Relaxed point defects in CaIr (P63/mmc)

Each is one defect in a periodic cell, named by the atoms that it adds and removes. Nearby atoms may have rearranged, and its site needn't be the most stable one. Unless it was free, the lattice is the bulk crystal's, which may come from another functional.

One Ca vacancy (Ca23Ir24), relaxed in r2SCAN:
47
Lattice="-9.6639 0 0 4.832 -8.3692 0 0 0 14.3774" pbc="T T T"
Ir -2.344 -4.143 0.002
Ir 2.344 -4.143 0.002
Ir 0 -0.083 0.002
Ir -4.832 0 0.004
Ca 0 -5.54 1.198
Ca -7.282 -1.415 1.198
Ca -2.382 -1.415 1.198
Ir -2.344 -4.143 2.394
Ir 2.344 -4.143 2.394
Ir 0 -0.083 2.394
Ir -4.832 0 2.393
Ca -2.509 -6.921 3.437
Ca 2.509 -6.921 3.437
Ca -4.832 -2.897 3.437
Ca 0 -2.79 3.57
Ir -4.832 -8.351 4.791
Ir -7.232 -4.194 4.791
Ir -2.432 -4.194 4.791
Ir -4.832 0 4.78
Ca 0 -5.601 5.924
Ca -7.23 -1.384 5.924
Ca -2.434 -1.384 5.924
Ca -4.832 -5.579 6.003
Ir -2.409 -4.18 7.188
Ir 2.409 -4.18 7.188
Ir -4.832 0 7.182
Ir 0 -0.008 7.188
Ca -2.406 -6.98 8.387
Ca 2.406 -6.98 8.387
Ca -4.832 -2.778 8.387
Ca 0 -2.79 8.387
Ir -2.409 -4.18 9.586
Ir 2.409 -4.18 9.586
Ir -4.832 0 9.591
Ir 0 -0.008 9.586
Ca -4.832 -5.579 10.77
Ca 0 -5.601 10.849
Ca -7.23 -1.384 10.849
Ca -2.434 -1.384 10.849
Ir -4.832 -8.351 11.983
Ir -7.232 -4.194 11.983
Ir -2.432 -4.194 11.983
Ir -4.832 0 11.993
Ca 0 -2.79 13.204
Ca -2.509 -6.921 13.336
Ca 2.509 -6.921 13.336
Ca -4.832 -2.897 13.336
